Relaxed structures: Fm-3m TaN(100) on R-3m SrZrN2(10-14)

5 cells of TaN(100) on 2 of SrZrN2(10-14), with [031] along [1-210]; the film is strained by +2.0% and −2.9% in the plane and +0.5% along its normal. The learned potential PET-MAD placed the film on the substrate, for up to three pairs of terminations. DFT then relaxed up to 6 Å on each side of the interface, with the rest of the substrate held and the rest of the film rigid, and the same atoms of each slab alone.

The interface (70 N, 20 Sr, 30 Ta and 20 Zr atoms), relaxed in r2SCAN+rVV10:
140
Lattice="6.7395 0 0 0 7.0762 0 0 0 50.4" pbc="T T F"
Sr 1.685 6.736 7.117
Sr 5.054 6.736 7.117
N 3.362 1.75 7.339
N 6.732 1.75 7.339
Zr 1.686 3.191 7.548
Zr 5.056 3.191 7.548
N 3.364 4.767 7.557
N 6.734 4.767 7.557
N 1.683 3.311 9.627
N 5.053 3.311 9.627
Zr 3.369 4.92 9.749
Zr 6.739 4.92 9.749
Sr 0.001 1.275 9.788
Sr 3.371 1.275 9.788
N 1.683 6.377 9.912
N 5.053 6.377 9.912
N 0 4.934 12.043
N 3.37 4.934 12.043
Sr 1.685 2.919 12.204
Sr 5.055 2.919 12.204
Zr 1.685 6.458 12.204
Zr 5.055 6.458 12.204
N 0 0.905 12.366
N 3.37 0.905 12.366
N 1.685 6.538 14.48
N 5.055 6.538 14.48
Zr 0 0.986 14.642
Zr 3.37 0.986 14.642
Sr 0 4.524 14.642
Sr 3.37 4.524 14.642
N 1.685 2.51 14.803
N 5.055 2.51 14.803
N 0 1.067 16.918
N 3.37 1.067 16.918
Zr 1.685 2.591 17.079
Zr 5.055 2.591 17.079
Sr 1.685 6.129 17.079
Sr 5.055 6.129 17.079
N 0 4.115 17.241
N 3.37 4.115 17.241
N 1.685 2.671 19.355
N 5.055 2.671 19.355
Sr 0 0.657 19.517
Sr 3.37 0.657 19.517
Zr 0 4.195 19.517
Zr 3.37 4.195 19.517
N 1.685 5.719 19.678
N 5.055 5.719 19.678
N 0 4.276 21.793
N 3.37 4.276 21.793
Sr 1.685 2.262 21.954
Sr 5.055 2.262 21.954
Zr 1.685 5.8 21.954
Zr 5.055 5.8 21.954
N 0 0.248 22.115
N 3.37 0.248 22.115
N 1.685 5.881 24.23
N 5.055 5.881 24.23
Zr 0 0.329 24.392
Zr 3.37 0.329 24.392
Sr 0 3.867 24.392
Sr 3.37 3.867 24.392
N 1.685 1.853 24.553
N 5.055 1.853 24.553
N 0.015 0.445 26.702
N 3.355 0.41 26.71
Zr 1.658 1.904 26.77
Zr 5.079 1.907 26.795
Sr 1.678 5.511 26.836
Sr 5.077 5.519 26.857
N 0.023 3.493 26.993
N 3.408 3.509 26.993
N 4.989 1.98 28.973
N 1.707 2.126 29.072
Zr 3.459 3.367 29.064
Zr 0.142 3.6 29.181
Sr 3.212 0.006 29.344
Sr 6.639 0.168 29.398
N 1.402 5.238 29.442
N 4.925 4.935 29.627
N 0.136 3.636 31.561
Ta 4.984 4.684 31.589
N 1.486 0.819 31.817
N 4.141 2.557 31.807
N 5.632 6.749 31.824
N 2.998 5.261 32.01
Ta 0.882 5.677 31.952
Ta 2.085 2.901 32.087
Ta 6.109 1.755 32.151
Ta 3.625 0.368 32.278
Ta 1.58 1.008 34.037
Ta 0.166 3.842 33.978
Ta 4.239 2.33 34.089
Ta 2.821 5.181 34.104
Ta 5.58 6.525 34.074
N 6.291 1.626 34.301
N 2.22 3.123 34.298
N 4.862 4.478 34.287
N 0.863 5.981 34.252
N 3.565 0.193 34.391
N 0.198 3.862 36.206
N 1.552 1.024 36.29
N 4.241 2.449 36.291
N 2.899 5.264 36.305
N 5.601 6.688 36.275
Ta 3.59 0.341 36.595
Ta 6.286 1.76 36.576
Ta 2.215 3.168 36.582
Ta 4.935 4.581 36.56
Ta 0.884 5.992 36.582
Ta 1.502 0.654 38.552
Ta 4.198 2.07 38.552
Ta 0.154 3.485 38.552
Ta 2.85 4.9 38.552
Ta 5.546 6.315 38.552
N 6.215 1.348 38.762
N 2.171 2.764 38.762
N 4.867 4.179 38.762
N 0.823 5.594 38.762
N 3.519 7.009 38.762
N 1.507 0.73 40.77
N 4.203 2.145 40.77
N 0.159 3.56 40.77
N 2.855 4.975 40.77
N 5.551 6.39 40.77
Ta 3.532 0.018 41.025
Ta 6.228 1.433 41.025
Ta 2.184 2.848 41.025
Ta 4.88 4.263 41.025
Ta 0.837 5.679 41.025
Ta 1.517 0.62 42.949
Ta 4.212 2.035 42.949
Ta 0.169 3.45 42.949
Ta 2.865 4.866 42.949
Ta 5.56 6.281 42.949
N 6.235 1.329 43.313
N 2.191 2.744 43.313
N 4.887 4.159 43.313
N 0.843 5.574 43.313
N 3.539 6.99 43.313

The strained slab of Fm-3m TaN(100) alone (30 N and 30 Ta atoms), relaxed in r2SCAN+rVV10:
60
Lattice="6.7395 0 0 0 7.0762 0 0 0 25.6" pbc="T T F"
N 1.598 1.177 7.01
N 4.293 2.592 7.006
N 0.25 4.006 7.008
N 2.945 5.423 7.007
N 5.642 6.837 7.005
Ta 3.627 0.489 7.417
Ta 6.321 1.902 7.418
Ta 2.279 3.32 7.418
Ta 4.974 4.734 7.417
Ta 0.93 6.149 7.418
Ta 1.56 1.018 9.343
Ta 4.255 2.435 9.342
Ta 0.212 3.847 9.343
Ta 2.908 5.266 9.343
Ta 5.603 6.68 9.342
N 3.581 0.306 9.592
N 6.276 1.719 9.593
N 2.233 3.136 9.592
N 4.929 4.551 9.592
N 0.884 5.965 9.593
N 1.58 1.135 11.559
N 4.275 2.55 11.558
N 0.231 3.963 11.559
N 2.927 5.381 11.558
N 5.622 6.793 11.557
Ta 3.616 0.446 11.848
Ta 6.309 1.859 11.848
Ta 2.268 3.278 11.848
Ta 4.962 4.691 11.848
Ta 0.918 6.107 11.849
Ta 1.524 0.77 13.818
Ta 4.22 2.185 13.818
Ta 0.176 3.6 13.818
Ta 2.872 5.015 13.818
Ta 5.567 6.431 13.818
N 3.54 0.048 14.028
N 6.236 1.464 14.028
N 2.193 2.879 14.028
N 4.888 4.294 14.028
N 0.845 5.709 14.028
N 1.528 0.845 16.036
N 4.224 2.26 16.036
N 0.18 3.675 16.036
N 2.876 5.09 16.036
N 5.572 6.506 16.036
Ta 3.554 0.133 16.291
Ta 6.25 1.548 16.291
Ta 2.206 2.963 16.291
Ta 4.902 4.379 16.291
Ta 0.858 5.794 16.291
Ta 1.538 0.735 18.215
Ta 4.234 2.151 18.215
Ta 0.19 3.566 18.215
Ta 2.886 4.981 18.215
Ta 5.582 6.396 18.215
N 3.56 0.029 18.579
N 6.256 1.444 18.579
N 2.212 2.859 18.579
N 4.908 4.274 18.579
N 0.864 5.69 18.579
